Relaxed structures from a DFT study of these cases:
- an O vacancy with 2 N in place of 2 O beside it near the interface of amorphous SiO2 on amorphous InGaZnO4
- an O vacancy near the interface of amorphous SiO2 on amorphous InGaZnO4

They can include metastable forms and reference structures, such as a clean host or a free molecule. Learned potentials proposed many of the starting structures, and made any amorphous part.

A periodic cell (Ga20In20N2O147Si35Zn20, charge +4), relaxed in r2SCAN:
244
Lattice="11 0 0 0 11 0 0 0 26.3236" pbc="T T T"
Si 9.336 9.949 0.102
O 6.919 1.651 0.347
O 4.717 10.293 0.326
N 7.647 9.464 0.418
O 4.7 3.199 0.487
In 4.885 5.271 0.45
O 9.634 0.42 0.599
Zn 0.422 5.886 0.578
O 1.671 7.465 0.556
Zn 8.911 2.105 0.661
Ga 6.455 10.932 0.803
O 2.1 2.669 0.875
O 2.045 10.473 0.875
O 9.465 6.049 1.013
O 10.316 8.986 1.01
Ga 1.068 8.876 1.816
In 8.97 7.716 1.977
O 8.984 3.224 2.221
In 1.867 1.088 2.257
Zn 2.694 3.995 2.286
O 0.904 4.853 2.28
O 4.228 5.321 2.53
Zn 4.537 9.485 2.575
O 6.074 10.823 2.59
Ga 10.588 3.673 2.933
O 2.703 8.529 2.851
O 10.896 7.583 3.136
O 5.998 2.861 3.173
O 0.729 10.323 3.194
O 3.48 10.998 3.349
O 0.404 2.096 3.391
Zn 7.832 2.48 3.54
O 3.097 2.587 3.555
Zn 3.659 6.984 3.608
Ga 5.514 4.547 3.696
O 8.151 8.594 3.654
O 6.957 5.669 3.932
Zn 7.364 10.307 3.947
In 5.017 1.246 4.012
Zn 0.688 5.998 3.988
O 5.125 8.229 4.166
Ga 2.237 9.903 4.195
O 8.539 0.829 4.34
O 10.273 4.575 4.572
In 10.649 0.642 4.699
Zn 6.791 7.441 4.831
O 2.41 6.189 4.88
In 9.925 8.258 4.876
Ga 2.563 2.24 5.276
O 6.097 10.882 5.326
O 4.748 4.599 5.396
In 8.308 4.991 5.442
O 1.758 0.593 5.471
O 7.281 3.149 5.594
O 2.703 9.041 5.723
O 8.507 7.035 5.841
O 10.633 9.881 5.841
Zn 4.951 9.307 5.941
O 4.288 1.927 5.969
O 0.173 7.01 6.111
Ga 3.163 5.038 6.237
O 1.865 3.613 6.341
Zn 10.849 3.711 6.345
In 7.936 1.274 6.431
O 10.131 1.888 6.379
Ga 1.895 7.554 6.47
Ga 5.604 3.509 6.701
O 6.18 7.968 6.909
O 9.427 4.826 7.312
In 2.023 10.509 7.298
O 3.023 6.437 7.408
O 8.176 10.505 7.484
O 6.596 4.917 7.632
Ga 10.037 6.638 7.57
O 4.254 10.153 7.596
Ga 4.54 0.969 7.691
O 6.16 1.844 7.659
Zn 10.039 9.854 7.694
O 4.032 3.962 7.897
Ga 7.501 8.832 7.874
O 1.531 8.644 8.171
O 2.773 1.295 8.257
Zn 5.613 6.595 8.297
O 9.21 8.133 8.29
Zn 10.387 1.702 8.379
Ga 2.416 3.095 8.431
O 0.327 0.028 8.535
O 8.52 2.245 8.499
Ga 7.951 4.053 8.616
O 0.573 3.267 8.781
O 0.376 6.156 8.807
Ga 6.832 1.467 9.449
In 2.283 6.985 9.373
O 4.358 7.623 9.458
O 6.853 9.079 9.602
O 5.064 0.695 9.725
Ga 10.765 4.676 9.683
Zn 4.869 4.155 9.817
In 4.776 9.596 9.768
O 8.932 4.927 9.943
O 6.644 3.294 9.96
Zn 0.916 9.639 9.977
O 3.168 3.078 10.236
O 6.226 6.043 10.415
O 3.423 5.604 10.565
O 2.82 10.114 10.697
O 10.304 10.318 10.832
O 7.71 0.699 10.903
In 3.114 1.133 10.869
In 8.373 9.539 10.925
O 1.355 8.031 11.072
Ga 7.888 5.871 11.207
O 0.515 4.983 11.343
Ga 4.748 6.735 11.307
O 9.799 2.545 11.406
Zn 2.356 4.28 11.501
O 8.903 7.346 11.657
Ga 10.572 0.897 11.794
In 7.777 2.705 11.83
O 1.266 1.605 11.906
O 4.754 8.518 12.005
O 5.74 2.525 12.387
In 0.148 6.918 12.361
Zn 10.603 3.852 12.638
O 7.608 4.676 12.59
In 2.683 8.966 12.712
O 7.575 9.478 12.878
O 3.6 1.069 12.964
O 4.535 5.716 13.037
O 9.881 0.054 13.353
O 2.412 4.168 13.427
O 2.173 6.882 13.362
Si 5.074 1.498 13.494
Ga 5.723 9.174 13.528
O 10.237 5.509 13.639
Zn 8.502 7.883 13.593
O 5.926 0.124 13.653
Zn 7.898 0.215 13.734
O 10.389 8.411 13.664
O 1.334 10.218 13.704
In 5.926 4.258 13.849
In 1.899 2.002 13.925
Si 3.082 5.621 13.871
O 8.198 2.102 14.001
O 10.84 2.663 14.121
Si 10.81 9.909 14.12
O 6.6 7.68 14.318
O 4.05 9.218 14.48
O 5.004 2.555 14.705
Si 9.448 2.554 14.977
Si 9.755 5.464 15.191
O 3.421 5.623 15.446
O 8.63 6.661 15.36
O 9.072 4.038 15.504
O 6.362 5.254 15.519
Si 6.973 6.705 15.591
O 10.353 10.056 15.672
O 2.188 2.022 15.898
O 0.015 5.7 16.142
Si 4.022 9.671 16.068
O 9.706 1.559 16.208
O 5.364 10.551 16.251
O 7.882 10.765 16.399
O 2.721 10.521 16.476
Si 9.482 0.014 16.642
O 4.431 3.712 16.992
Si 3.576 5.069 16.97
O 6.591 7.406 16.978
Si 2.466 1.008 17.111
O 4.155 8.416 17.056
Si 6.502 0.152 17.213
O 6.291 1.751 17.357
O 2.083 4.855 17.565
Si 0.592 5.482 17.633
Si 5.206 7.465 17.836
Si 4.969 2.521 17.927
O 4.424 6.065 17.929
O 3.767 1.431 17.991
O 1.205 0.996 18.11
O 9.896 10.772 18.169
O 0.649 6.957 18.287
O 10.602 4.529 18.49
O 6.489 10.485 18.683
Si 10.903 0.729 19.02
O 10.061 2.076 19.307
O 5.704 8.028 19.268
O 5.362 3.13 19.375
O 2.658 8.051 19.632
Si 1.195 7.356 19.74
Si 10.377 3.58 19.78
Si 5.881 9.544 19.842
O 4.378 9.954 20.301
O 0.358 0.043 20.395
O 3.168 4.08 20.447
O 0.203 8.411 20.456
Si 4.752 3.909 20.642
O 1.328 6.027 20.646
O 0.712 3.487 20.68
O 9.192 4.154 20.745
O 5.334 5.415 20.843
Si 3.373 8.824 20.871
Si 1.801 4.567 21.122
O 6.769 9.602 21.186
Si 0.655 9.734 21.281
O 2.215 9.59 21.698
O 4.116 7.697 21.786
O 5.044 3.078 21.995
Si 5.068 6.425 22.075
Si 8.895 3.94 22.315
O 6.096 0.794 22.518
O 7.641 2.962 22.519
O 6.515 6.968 22.516
Si 6.77 10.341 22.638
O 1.951 4.651 22.737
O 10.838 9.839 22.653
Si 6.183 2.355 22.865
O 8.944 7.99 22.898
O 8.337 10.575 22.994
O 10.229 3.424 23.071
O 8.55 5.347 23.12
O 4.411 5.562 23.318
Si 7.902 6.835 23.283
Si 9.455 9.473 23.338
O 6.068 9.501 23.823
Si 2.946 5.135 23.888
O 5.878 2.593 24.441
Si 10.668 3.474 24.63
O 2.421 6.476 24.659
O 0.891 2.455 24.885
O 7.601 6.881 24.904
O 9.7 9.521 24.925
O 3.041 3.908 24.982
O 10.904 4.992 25.22
O 2.917 9.16 25.173
O 3.083 1.034 25.343
O 9.261 3.131 25.423
In 6.148 8.379 25.502
Si 2.361 2.508 25.591
In 8.648 5.175 25.68
Si 2.864 7.616 25.733
Si 6.07 2.886 26.007
Si 3.19 10.541 26.023
O 6.792 4.374 26.235
N 4.504 7.228 26.227

A periodic cell (Ga20In20N2O147Si35Zn20, charge +2, net moment 2 μB), relaxed in r2SCAN:
244
Lattice="11 0 0 0 11 0 0 0 26.3236" pbc="T T T"
N 4.471 7.312 0.021
Si 9.368 9.996 0.145
O 4.702 10.363 0.118
O 6.865 1.746 0.333
N 7.587 9.634 0.253
O 4.661 3.318 0.467
In 4.918 5.383 0.535
Zn 0.469 5.808 0.546
Zn 8.889 2.119 0.647
O 1.626 7.453 0.567
Ga 6.331 0.045 0.716
O 9.676 0.451 0.651
O 2.077 2.602 0.824
O 2.046 10.436 0.85
O 9.518 5.975 0.999
O 10.239 8.959 1.065
Ga 1.076 8.839 1.848
In 9.099 7.545 2.1
In 1.872 1.041 2.248
O 8.997 3.238 2.21
Zn 2.736 3.932 2.229
O 0.944 4.811 2.26
O 6.071 10.723 2.493
O 4.238 5.287 2.573
Zn 4.572 9.391 2.672
Ga 10.613 3.638 2.919
O 2.705 8.487 2.87
O 6 2.798 3.16
O 10.956 7.542 3.188
O 0.745 10.291 3.18
O 3.5 10.952 3.332
O 0.419 2.061 3.376
O 3.107 2.54 3.524
Zn 7.851 2.456 3.516
Zn 3.664 6.946 3.648
O 8.187 8.56 3.609
Ga 5.541 4.489 3.707
O 6.995 5.607 3.887
Zn 7.39 10.287 3.89
In 5.033 1.19 4.023
Zn 0.728 5.936 4.03
O 5.13 8.176 4.189
Ga 2.245 9.878 4.208
O 8.555 0.803 4.295
O 10.306 4.545 4.558
In 10.648 0.627 4.704
Zn 6.802 7.391 4.812
O 2.433 6.143 4.909
In 9.931 8.233 4.927
Ga 2.574 2.215 5.254
O 6.12 10.843 5.288
O 1.775 0.567 5.449
O 4.773 4.57 5.401
In 8.337 4.958 5.419
O 7.285 3.129 5.592
O 2.713 9.011 5.729
O 8.518 6.995 5.821
O 10.677 9.858 5.838
O 4.293 1.899 5.958
Zn 4.989 9.277 5.968
O 0.194 6.966 6.125
O 1.872 3.582 6.324
Ga 3.188 5.005 6.263
In 7.932 1.241 6.409
O 10.107 1.872 6.354
Zn 10.853 3.671 6.368
Ga 1.908 7.535 6.511
Ga 5.629 3.485 6.707
O 6.185 7.944 6.947
O 9.42 4.791 7.303
In 2.026 10.483 7.296
O 3.041 6.402 7.434
O 8.22 10.458 7.413
Ga 10.049 6.593 7.581
O 4.25 10.154 7.611
Ga 4.539 0.966 7.696
O 6.164 1.828 7.67
O 6.586 4.885 7.664
Zn 10.073 9.819 7.712
O 4.022 3.919 7.882
Ga 7.518 8.817 7.862
O 1.541 8.6 8.164
O 2.776 1.282 8.262
Zn 5.644 6.614 8.338
O 9.216 8.095 8.278
Zn 10.373 1.657 8.365
Ga 2.392 3.073 8.418
O 0.358 0.009 8.501
O 8.497 2.218 8.53
Ga 7.963 4.033 8.615
O 0.552 3.244 8.747
O 0.383 6.109 8.818
In 2.286 6.961 9.397
Ga 6.834 1.484 9.498
O 4.342 7.657 9.482
O 6.856 9.153 9.574
Ga 10.785 4.627 9.725
O 5.058 0.723 9.751
Zn 4.838 4.142 9.78
In 4.774 9.624 9.764
O 8.946 4.919 9.936
O 6.612 3.315 10.004
Zn 0.912 9.637 9.992
O 3.121 3.075 10.228
O 6.298 6.169 10.38
O 3.518 5.575 10.546
O 2.828 10.11 10.729
In 3.064 1.132 10.83
O 10.248 10.319 10.777
In 8.339 9.573 10.933
O 7.691 0.763 10.994
O 1.384 8.018 11.085
Ga 7.939 5.925 11.169
O 0.596 4.991 11.333
Ga 4.784 6.785 11.269
O 9.847 2.618 11.403
Zn 2.455 4.294 11.56
O 8.966 7.369 11.649
Ga 10.484 0.905 11.699
In 7.834 2.785 11.836
O 1.224 1.486 11.89
O 4.777 8.546 12.024
In 0.162 6.909 12.347
O 5.731 2.623 12.492
O 7.6 4.755 12.561
Zn 10.836 3.81 12.689
In 2.696 8.973 12.708
O 3.595 1.094 12.939
O 7.556 9.468 12.864
O 4.546 5.824 13.045
O 9.911 0.076 13.333
O 2.176 6.972 13.423
Si 5.053 1.484 13.484
O 2.416 4.271 13.451
Zn 7.897 0.257 13.603
O 10.266 5.497 13.618
Zn 8.526 7.9 13.577
Ga 5.744 9.176 13.551
O 5.911 0.146 13.667
O 10.436 8.427 13.662
In 5.954 4.426 13.819
O 1.351 10.271 13.804
Si 3.085 5.694 13.886
In 1.734 1.525 13.954
O 8.224 2.138 13.96
Si 10.788 9.927 14.124
O 10.892 2.614 14.18
O 6.616 7.733 14.422
O 4.043 9.245 14.496
O 5.097 2.625 14.659
Si 9.459 2.555 14.961
Si 9.792 5.466 15.163
O 8.678 6.666 15.357
O 9.111 4.045 15.496
O 3.477 5.69 15.46
O 6.405 5.274 15.554
Si 7.031 6.724 15.639
O 10.314 10.069 15.673
O 2.335 1.863 15.821
O 0.06 5.704 16.111
Si 4.034 9.635 16.097
O 9.645 1.563 16.213
O 5.327 10.591 16.269
O 7.853 10.743 16.467
O 2.72 10.405 16.619
Si 9.447 0.021 16.655
O 4.393 3.677 16.944
Si 3.615 5.086 16.962
O 4.267 8.357 17.035
Si 2.489 0.951 17.126
O 6.71 7.357 17.079
Si 6.473 0.163 17.237
O 6.271 1.765 17.37
O 2.119 4.912 17.572
Si 0.615 5.507 17.607
Si 4.936 2.524 17.927
Si 5.289 7.426 17.87
O 3.76 1.414 18.04
O 4.504 6.022 17.953
O 1.196 1.029 18.087
O 9.9 10.788 18.176
O 0.627 6.991 18.256
O 10.631 4.546 18.465
O 6.433 10.502 18.709
Si 10.911 0.754 19.011
O 10.06 2.101 19.302
O 5.716 8.024 19.315
O 5.325 3.176 19.359
O 2.633 8.058 19.625
Si 1.155 7.393 19.713
Si 10.38 3.608 19.757
Si 5.869 9.549 19.875
O 4.364 9.935 20.344
O 0.356 0.081 20.401
O 3.15 4.183 20.43
O 0.169 8.459 20.421
Si 4.723 3.939 20.635
O 1.246 6.065 20.624
O 0.707 3.514 20.671
O 9.188 4.208 20.704
O 5.363 5.415 20.884
Si 3.344 8.809 20.881
Si 1.768 4.625 21.107
O 6.781 9.656 21.195
Si 0.631 9.762 21.278
O 2.187 9.582 21.699
O 4.058 7.661 21.795
O 4.962 3.067 21.974
Si 5.041 6.42 22.107
Si 8.854 4.007 22.27
O 7.564 3.069 22.445
O 6.103 0.847 22.548
O 6.465 7.011 22.564
Si 6.788 10.395 22.648
O 1.913 4.724 22.715
O 10.834 9.843 22.663
Si 6.141 2.416 22.852
O 8.902 8.058 22.92
O 10.164 3.442 23.03
O 8.357 10.653 22.988
O 8.535 5.417 23.083
O 4.387 5.543 23.34
Si 7.871 6.894 23.305
Si 9.443 9.532 23.362
O 6.096 9.543 23.815
Si 2.916 5.101 23.901
O 5.86 2.705 24.424
Si 10.581 3.46 24.597
O 2.418 6.4 24.745
O 0.766 2.404 24.867
O 2.961 3.797 24.885
O 7.584 6.927 24.925
O 9.69 9.576 24.954
O 2.858 9.111 25.134
O 2.959 0.985 25.235
O 10.871 4.965 25.185
O 9.165 3.139 25.373
Si 2.256 2.448 25.529
In 6.026 8.412 25.463
In 8.638 5.201 25.658
Si 2.851 7.593 25.772
Si 3.133 10.516 25.946
Si 6.029 2.993 25.997
O 6.779 4.459 26.251

A periodic cell (Ga20In20N2O147Si35Zn20, charge -2), relaxed in r2SCAN:
244
Lattice="11 0 0 0 11 0 0 0 26.3236" pbc="T T T"
Si 9.357 9.956 0.103
O 6.573 4.541 0.189
O 9.854 0.45 0.291
N 7.641 9.671 0.3
Zn 9.034 2.082 0.424
N 4.431 7.9 0.426
O 6.997 1.873 0.503
O 1.52 7.684 0.514
Zn 0.36 5.953 0.598
Ga 6.469 0.11 0.718
O 4.545 2.918 0.654
O 1.951 2.608 0.754
O 2.776 10.66 0.907
O 9.442 6.234 0.972
In 5.757 6.367 1.338
O 10.031 9.004 1.259
In 8.223 7.791 1.672
Zn 3.205 3.8 1.847
O 9.155 3.224 2.014
Ga 0.762 8.621 2.017
Zn 4.132 9.439 2.015
In 1.966 1.059 2.219
O 1.016 4.826 2.165
O 5.849 10.722 2.4
O 4.346 5.338 2.609
Ga 10.742 3.627 2.803
O 2.575 8.4 2.897
O 0.744 10.297 3.048
Zn 7.875 2.369 3.098
O 6.038 2.758 3.238
O 10.971 7.417 3.199
O 0.482 2.043 3.367
O 3.163 2.534 3.444
O 3.449 10.87 3.436
Zn 3.66 6.985 3.74
O 8.061 8.507 3.659
Zn 7.243 10.217 3.746
Ga 5.515 4.42 3.784
O 6.97 5.527 3.938
Zn 0.83 5.855 3.894
In 5.002 1.113 3.964
O 8.477 0.79 4.064
Ga 2.18 9.794 4.167
O 5.103 8.088 4.373
O 10.347 4.466 4.494
In 10.562 0.577 4.56
In 9.828 8.087 4.755
Zn 6.78 7.309 4.881
O 2.41 6.107 4.961
Ga 2.505 2.149 5.14
In 8.394 4.844 5.325
O 6.175 10.859 5.282
O 1.633 0.539 5.425
O 4.719 4.502 5.453
O 7.236 3.144 5.719
O 2.531 8.981 5.745
O 10.412 9.81 5.663
O 4.187 1.786 5.895
O 8.519 6.865 5.868
Zn 5.002 9.241 5.939
O 0.122 6.988 6.127
In 7.814 1.161 6.229
O 9.991 1.802 6.251
O 1.827 3.493 6.289
Zn 10.819 3.575 6.282
Ga 3.125 4.927 6.288
Ga 1.839 7.459 6.503
Ga 5.631 3.496 6.759
O 6.188 7.925 7.027
O 9.411 4.721 7.301
In 1.953 10.451 7.25
O 2.937 6.322 7.469
Ga 9.937 6.585 7.502
Zn 9.982 9.81 7.544
O 8.111 10.534 7.529
Ga 4.461 0.923 7.605
O 6.079 1.782 7.624
O 4.228 10.097 7.551
O 6.513 4.897 7.751
O 3.957 3.842 7.893
Ga 7.485 8.839 7.909
O 1.55 8.591 8.223
O 2.72 1.195 8.253
Zn 10.276 1.609 8.275
O 9.184 8.116 8.275
Ga 2.338 2.976 8.412
Zn 5.676 6.599 8.412
O 0.249 10.955 8.426
O 8.452 2.204 8.498
Ga 7.942 4.003 8.577
O 0.507 3.187 8.745
O 0.298 6.134 8.802
Ga 6.808 1.427 9.38
In 2.247 6.915 9.405
O 4.317 7.594 9.516
Ga 10.742 4.624 9.646
O 6.816 9.065 9.634
O 5.017 0.663 9.72
In 4.724 9.58 9.697
Zn 4.795 4.056 9.792
O 6.576 3.261 9.934
O 8.909 4.851 9.947
Zn 0.888 9.596 9.939
O 3.077 3.01 10.229
O 6.287 6.121 10.463
O 3.472 5.522 10.592
O 2.811 10.082 10.744
O 7.655 0.685 10.864
In 3.139 1.092 10.927
In 8.351 9.636 10.874
O 10.313 10.294 10.872
O 1.369 7.971 11.104
Ga 7.926 5.83 11.225
O 0.51 4.941 11.319
Ga 4.759 6.709 11.319
O 9.757 2.492 11.439
Zn 2.338 4.235 11.521
O 8.982 7.266 11.683
Ga 10.572 0.873 11.815
In 7.719 2.669 11.755
O 1.268 1.566 11.959
O 4.742 8.471 12.055
In 0.126 6.885 12.35
O 5.712 2.521 12.374
Zn 10.547 3.825 12.612
O 7.63 4.628 12.601
In 2.68 8.921 12.7
O 7.575 9.463 12.81
O 3.601 1.104 13.032
O 4.571 5.699 13.089
O 9.928 0.049 13.419
O 2.187 6.849 13.403
Si 5.098 1.527 13.532
O 2.449 4.151 13.458
Zn 8.512 7.898 13.541
Ga 5.755 9.188 13.501
O 5.928 0.126 13.624
Zn 7.906 0.22 13.652
O 10.262 5.486 13.672
O 10.404 8.382 13.725
O 1.371 10.147 13.776
In 5.965 4.196 13.893
Si 3.115 5.603 13.893
In 1.897 2.013 13.965
O 8.21 2.101 14.014
O 10.857 2.687 14.147
Si 10.834 9.882 14.158
O 6.654 7.761 14.412
O 4.083 9.218 14.498
O 5.082 2.509 14.793
Si 9.459 2.551 14.967
Si 9.77 5.449 15.208
O 8.663 6.641 15.423
O 9.086 4.027 15.544
O 6.358 5.293 15.528
O 3.421 5.618 15.488
Si 7.01 6.722 15.62
O 10.381 10.047 15.73
O 2.112 2.018 15.95
Si 4.072 9.716 16.052
O 9.731 1.575 16.224
O 0.038 5.677 16.169
O 5.374 10.66 16.223
O 7.902 10.793 16.445
O 2.748 10.518 16.491
Si 9.504 0.038 16.657
Si 3.607 5.114 17.018
Si 2.473 1.005 17.118
O 4.442 3.758 17.109
O 6.671 7.383 17.054
O 4.275 8.503 17.084
Si 6.512 0.216 17.202
O 6.323 1.809 17.421
O 2.114 4.904 17.636
Si 0.619 5.519 17.656
Si 5.277 7.518 17.874
O 3.786 1.417 17.995
Si 4.964 2.525 17.98
O 4.433 6.151 17.959
O 1.273 0.923 18.199
O 9.898 10.833 18.204
O 0.683 7.026 18.256
O 10.623 4.614 18.559
O 6.456 10.521 18.654
Si 10.94 0.742 19.063
O 5.756 8.089 19.322
O 10.18 2.138 19.352
O 5.31 3.037 19.483
O 2.682 8.232 19.561
Si 1.279 7.429 19.69
Si 10.379 3.656 19.843
Si 5.944 9.619 19.881
O 4.455 10.002 20.413
O 0.294 0.033 20.46
O 1.56 6.089 20.528
O 0.243 8.396 20.468
O 3.121 3.9 20.653
O 9.097 4.15 20.719
O 0.653 3.682 20.819
Si 4.721 3.813 20.763
O 5.224 5.355 20.83
Si 3.393 8.88 20.879
O 6.931 9.845 21.126
Si 1.838 4.671 21.234
Si 0.642 9.723 21.326
O 4.055 7.661 21.721
O 2.22 9.628 21.702
Si 5.052 6.424 22.038
O 5.09 3.044 22.126
Si 8.833 4 22.319
O 6.535 6.97 22.28
O 7.662 2.934 22.575
O 10.834 9.761 22.693
Si 6.83 10.344 22.691
O 6.152 0.804 22.817
O 1.979 4.988 22.813
O 8.912 7.968 22.905
O 10.222 3.602 23.017
Si 6.219 2.388 23.078
O 8.422 5.386 23.063
O 8.371 10.527 23.195
O 4.48 5.614 23.336
Si 7.792 6.868 23.263
O 6.044 9.261 23.547
Si 9.484 9.386 23.463
Si 3.031 5.27 24.023
O 5.941 2.788 24.614
Si 10.627 3.713 24.588
O 0.774 2.595 24.779
O 7.392 6.905 24.844
O 3.019 3.925 24.937
O 2.724 6.595 24.899
O 2.922 1.139 25.017
O 9.839 9.284 25.017
O 2.906 9.32 25.077
O 10.978 5.169 25.167
O 9.19 3.367 25.336
Si 2.244 2.563 25.476
In 6.052 8.673 25.478
Si 3.4 10.757 25.74
In 8.437 5.26 25.852
Si 2.886 7.875 25.911
O 5.036 10.725 25.866
Si 5.934 3.043 26.242

A periodic cell (Ga20In20N2O147Si35Zn20, charge -1, net moment 1 μB), relaxed in r2SCAN:
244
Lattice="11 0 0 0 11 0 0 0 26.3236" pbc="T T T"
Si 9.4 9.962 0.054
O 9.827 0.472 0.207
O 6.645 4.54 0.163
N 7.683 9.616 0.335
N 4.511 7.827 0.416
O 6.971 1.847 0.504
Zn 9.005 2.088 0.479
Zn 0.356 5.93 0.621
O 1.574 7.619 0.552
Ga 6.491 0.075 0.748
O 1.976 2.567 0.749
O 4.561 3.044 0.662
O 9.388 6.224 0.945
O 2.821 10.619 0.948
In 5.64 6.165 1.222
O 10.142 9.041 1.195
In 8.4 7.858 1.669
Zn 3.132 3.798 1.875
Ga 0.832 8.618 2.034
O 9.127 3.221 2.051
Zn 4.182 9.442 2.131
In 1.981 1.037 2.237
O 1.001 4.805 2.164
O 5.854 10.691 2.418
O 4.3 5.32 2.624
Ga 10.728 3.606 2.822
O 2.592 8.407 2.924
O 0.759 10.289 3.06
Zn 7.863 2.385 3.177
O 6.012 2.742 3.215
O 10.934 7.41 3.155
O 0.467 2.017 3.349
O 3.144 2.53 3.459
O 3.46 10.875 3.479
O 8.062 8.511 3.602
Ga 5.493 4.397 3.784
O 6.945 5.53 3.827
Zn 3.656 6.98 3.781
Zn 7.248 10.222 3.782
Zn 0.799 5.855 3.909
In 5.009 1.115 4.009
O 8.477 0.784 4.085
Ga 2.175 9.816 4.213
O 5.104 8.12 4.336
O 10.334 4.467 4.49
In 10.562 0.577 4.58
Zn 6.757 7.305 4.835
In 9.822 8.079 4.756
O 2.391 6.096 4.956
Ga 2.503 2.145 5.165
In 8.368 4.858 5.294
O 6.179 10.855 5.301
O 1.636 0.525 5.438
O 4.719 4.524 5.452
O 7.219 3.149 5.663
O 10.415 9.795 5.652
O 8.463 6.872 5.79
O 2.54 8.963 5.76
O 4.189 1.8 5.914
Zn 5.001 9.237 5.958
O 0.101 6.967 6.114
In 7.827 1.18 6.265
O 9.996 1.808 6.254
O 1.815 3.497 6.287
Zn 10.807 3.589 6.304
Ga 3.115 4.927 6.295
Ga 1.812 7.46 6.526
Ga 5.62 3.5 6.759
O 6.175 7.929 7.025
O 9.389 4.737 7.269
In 1.971 10.442 7.28
O 2.925 6.324 7.467
Ga 9.957 6.561 7.529
Zn 9.992 9.793 7.545
O 8.126 10.522 7.518
Ga 4.465 0.93 7.643
O 6.087 1.795 7.615
O 4.22 10.104 7.56
O 6.517 4.9 7.727
O 3.952 3.85 7.89
Ga 7.479 8.838 7.908
O 9.176 8.092 8.235
O 1.518 8.576 8.216
O 2.712 1.206 8.253
Zn 10.28 1.603 8.29
Ga 2.333 2.985 8.424
Zn 5.674 6.6 8.416
O 0.249 10.948 8.422
O 8.45 2.212 8.47
Ga 7.934 4.013 8.579
O 0.497 3.19 8.739
O 0.313 6.109 8.8
Ga 6.807 1.443 9.383
In 2.25 6.919 9.415
O 4.313 7.601 9.511
O 6.824 9.071 9.635
O 5.013 0.675 9.7
Ga 10.742 4.613 9.672
In 4.732 9.582 9.725
Zn 4.794 4.064 9.807
O 6.581 3.274 9.927
O 8.91 4.876 9.927
Zn 0.877 9.603 9.958
O 3.075 3.017 10.229
O 6.281 6.123 10.453
O 3.472 5.525 10.592
O 2.807 10.09 10.735
O 7.65 0.697 10.854
In 3.121 1.1 10.934
In 8.341 9.652 10.9
O 10.302 10.317 10.868
O 1.362 7.979 11.1
Ga 7.922 5.838 11.223
O 0.511 4.949 11.329
Ga 4.758 6.714 11.323
O 9.75 2.513 11.428
Zn 2.34 4.241 11.529
O 8.973 7.279 11.681
Ga 10.559 0.891 11.822
In 7.711 2.665 11.775
O 1.257 1.585 11.956
O 4.744 8.488 12.041
O 5.696 2.529 12.361
In 0.122 6.898 12.358
Zn 10.536 3.838 12.619
O 7.621 4.635 12.593
In 2.677 8.93 12.707
O 7.575 9.476 12.832
O 3.59 1.109 13.029
O 4.567 5.712 13.085
O 9.916 0.06 13.42
O 2.183 6.859 13.399
Si 5.088 1.535 13.524
O 2.447 4.16 13.46
Zn 8.507 7.899 13.548
Ga 5.749 9.195 13.504
O 5.919 0.135 13.616
Zn 7.896 0.218 13.716
O 10.25 5.5 13.671
O 10.4 8.395 13.722
O 1.364 10.164 13.762
In 5.957 4.205 13.894
Si 3.111 5.613 13.893
In 1.889 2.024 13.966
O 8.201 2.111 14.015
O 10.846 2.694 14.144
Si 10.829 9.896 14.156
O 6.636 7.757 14.401
O 4.072 9.22 14.492
O 5.076 2.518 14.785
Si 9.451 2.564 14.97
Si 9.759 5.462 15.209
O 8.652 6.655 15.417
O 9.076 4.04 15.542
O 6.355 5.295 15.53
O 3.418 5.626 15.486
Si 6.997 6.727 15.616
O 10.384 10.062 15.729
O 2.108 2.032 15.947
Si 4.058 9.72 16.047
O 9.722 1.588 16.226
O 0.03 5.687 16.167
O 5.366 10.658 16.21
O 7.896 10.803 16.412
O 2.735 10.526 16.48
Si 9.499 0.048 16.651
Si 3.601 5.114 17.015
O 6.656 7.394 17.046
Si 2.461 1.012 17.111
O 4.439 3.76 17.106
O 4.26 8.509 17.083
Si 6.506 0.216 17.183
O 6.315 1.807 17.409
O 2.107 4.894 17.628
Si 0.616 5.519 17.651
Si 5.263 7.521 17.868
O 3.776 1.416 17.99
Si 4.956 2.521 17.97
O 4.421 6.153 17.957
O 1.253 0.938 18.184
O 9.876 10.846 18.202
O 0.696 7.023 18.254
O 10.615 4.621 18.558
O 6.463 10.513 18.633
Si 10.925 0.754 19.056
O 5.748 8.088 19.318
O 10.161 2.146 19.362
O 5.303 3.024 19.479
O 2.697 8.226 19.56
Si 1.292 7.426 19.685
Si 10.37 3.666 19.841
Si 5.946 9.62 19.862
O 0.297 0.04 20.448
O 4.463 10.008 20.409
O 1.57 6.092 20.536
O 0.256 8.399 20.456
O 3.114 3.885 20.663
O 9.098 4.175 20.734
O 0.643 3.687 20.819
Si 4.715 3.802 20.753
O 5.21 5.348 20.812
Si 3.405 8.883 20.873
O 6.935 9.851 21.109
Si 1.833 4.668 21.231
Si 0.656 9.729 21.305
O 4.068 7.667 21.727
O 2.231 9.634 21.694
Si 5.049 6.415 22.018
O 5.095 3.043 22.122
Si 8.839 3.995 22.326
O 6.544 6.936 22.267
O 7.664 2.936 22.579
O 10.848 9.76 22.676
Si 6.838 10.346 22.67
O 6.155 0.801 22.829
O 1.969 4.977 22.818
O 8.916 7.958 22.87
O 10.227 3.582 23.022
Si 6.22 2.387 23.072
O 8.437 5.371 23.126
Si 7.796 6.87 23.248
O 8.38 10.525 23.172
O 4.485 5.601 23.324
Si 9.491 9.381 23.419
O 6.069 9.251 23.531
Si 3.046 5.222 24.006
O 5.944 2.792 24.614
Si 10.618 3.647 24.595
O 0.786 2.56 24.785
O 7.404 6.923 24.839
O 3.036 3.862 24.9
O 2.743 6.516 24.938
O 2.944 1.082 25.046
O 9.833 9.258 24.978
O 2.959 9.253 25.127
O 10.902 5.124 25.204
O 9.176 3.297 25.326
Si 2.263 2.517 25.47
In 6.085 8.663 25.453
In 8.508 5.253 25.725
Si 3.431 10.706 25.776
Si 2.929 7.798 25.934
O 5.071 10.678 25.887
Si 5.945 3.042 26.235
